Relaxed surfaces of PIZn2 (I-42d)

Miller indices refer to the conventional cell with roughly a = 5.9 Å, c = 11.2 Å. A slab's termination, or an adsorbate's site, needn't be the most stable one. Unless it was free, the lattice is the bulk crystal's, which may come from another functional.

A (101) slab (6 I, 6 P and 12 Zn atoms), relaxed in r2SCAN+rVV10 with the first 8 atoms held:
24
Lattice="5.9032 0 0 -2.9516 6.4975 0 0 0 28.9413" pbc="T T F"
I 0 2.475 12.399
Zn 3.913 0.515 13.056
I 2.952 5.053 13.714
Zn 1.476 2.86 14.829
P 2.952 1.134 15.028
Zn -0.961 5.672 15.686
P 0 3.713 16.343
Zn 4.427 1.987 16.542
I 0.129 5.111 7.061
I 0.071 1.194 8.373
Zn -1.287 3.463 8.408
Zn 1.477 5.613 9.445
P 2.903 3.832 9.806
Zn 2.017 1.813 10.406
P 0.03 6.362 11.074
Zn -1.526 4.707 11.336
I 2.98 6.312 17.669
Zn 1.035 4.335 18.271
I 2.995 2.398 19.041
Zn 1.458 0.236 20.248
P 0.043 5.001 20.241
Zn -0.267 2.927 21.074
Zn 1.609 6.24 21.25
P 0.276 1.007 22.056

A (102) slab (10 I, 10 P and 20 Zn atoms), relaxed in r2SCAN+rVV10:
40
Lattice="5.9032 0 0 0 16.5352 0 0 0 23.2662" pbc="T T F"
P 2.957 10.477 7.084
P 3.269 6.239 7.287
I 2.94 14.571 7.323
I 2.901 2.204 7.402
Zn 2.457 8.337 7.516
Zn 1.791 4.741 7.962
Zn 1.577 0.065 8.138
Zn 1.429 11.64 8.18
Zn 4.211 10.75 8.953
Zn 4.809 14.441 9.398
Zn 3.727 6.452 9.513
I 5.853 8.308 9.512
I 5.812 4.118 9.643
P 5.721 12.358 9.561
P 5.779 16.505 9.588
Zn 4.336 1.679 9.958
Zn 1.3 0.25 11.394
P 2.84 1.969 11.65
Zn 2.015 4.093 11.633
P 2.84 6.217 11.616
Zn 0.774 12.361 11.633
I 2.83 14.412 11.563
I 2.83 10.31 11.704
Zn 1.3 7.937 11.872
Zn 4.336 6.508 13.308
I 5.812 4.068 13.623
P 5.779 8.217 13.678
P 5.721 12.364 13.705
Zn 3.727 1.734 13.754
I 5.853 16.413 13.754
Zn 4.809 10.281 13.868
Zn 4.211 13.971 14.313
Zn 1.577 8.122 15.129
Zn 1.429 13.082 15.086
Zn 1.791 3.445 15.304
Zn 2.457 16.385 15.75
I 2.901 5.983 15.864
I 2.94 10.15 15.944
P 3.269 1.947 15.979
P 2.957 14.245 16.182
